Relaxed point defects in Cu2ZrSn (P63/mmc)

Each is one defect in a periodic cell, named by the atoms that it adds and removes. Nearby atoms may have rearranged, and its site needn't be the most stable one. Unless it was free, the lattice is the bulk crystal's, which may come from another functional.

One interstitial H atom (Cu32HSn16Zr16), relaxed in r2SCAN with the lattice free:
65
Lattice="8.5831 -0.0001 0 4.2916 -7.4331 0 0 0 -16.9734" pbc="T T T"
Cu 6.44 -6.21 -16.532
Cu 10.731 -6.17 -16.088
Cu 4.259 -2.513 -16.088
Cu 8.62 -2.513 -16.088
H 6.442 -6.211 -14.856
Zr 4.379 -5.02 -14.856
Zr 8.498 -5.021 -14.856
Zr 6.439 -1.254 -14.856
Zr 2.148 -1.154 -14.856
Cu 10.731 -6.17 -13.624
Cu 4.259 -2.513 -13.624
Cu 8.62 -2.513 -13.623
Cu 6.44 -6.21 -13.18
Sn 6.439 -3.686 -12.733
Sn 10.731 -3.732 -12.703
Sn 4.333 -0.039 -12.732
Sn 8.545 -0.038 -12.733
Cu 4.317 -4.984 -11.851
Cu 8.561 -4.984 -11.851
Cu 2.147 -1.227 -11.851
Cu 6.439 -1.254 -11.806
Zr 10.731 -6.198 -10.597
Zr 4.283 -2.499 -10.597
Zr 8.595 -2.499 -10.597
Zr 6.439 -6.21 -10.469
Cu 4.282 -4.964 -9.353
Cu 8.596 -4.964 -9.353
Cu 2.147 -1.267 -9.353
Cu 6.439 -1.254 -9.341
Sn 6.439 -3.727 -8.481
Sn 10.73 -3.732 -8.476
Sn 4.297 -0.018 -8.481
Sn 8.581 -0.018 -8.481
Cu 6.439 -6.21 -7.594
Cu 10.731 -6.21 -7.61
Cu 4.293 -2.493 -7.61
Cu 8.585 -2.493 -7.61
Zr 4.292 -4.97 -6.369
Zr 8.586 -4.97 -6.369
Zr 2.148 -1.255 -6.369
Zr 6.439 -1.254 -6.369
Cu 6.439 -6.21 -5.144
Cu 10.731 -6.21 -5.128
Cu 4.293 -2.493 -5.128
Cu 8.585 -2.493 -5.128
Sn 6.439 -3.727 -4.258
Sn 10.73 -3.732 -4.262
Sn 4.297 -0.018 -4.257
Sn 8.581 -0.018 -4.258
Cu 4.282 -4.964 -3.385
Cu 8.596 -4.964 -3.385
Cu 2.147 -1.267 -3.385
Cu 6.439 -1.254 -3.398
Zr 6.439 -6.21 -2.269
Zr 10.731 -6.198 -2.141
Zr 4.283 -2.499 -2.141
Zr 8.595 -2.499 -2.141
Cu 4.317 -4.984 -0.887
Cu 8.561 -4.985 -0.888
Cu 6.439 -1.254 -0.932
Cu 2.147 -1.227 -0.888
Sn 6.439 -3.686 -0.006
Sn 10.731 -3.732 -0.036
Sn 4.333 -0.039 -0.006
Sn 8.545 -0.039 -0.006
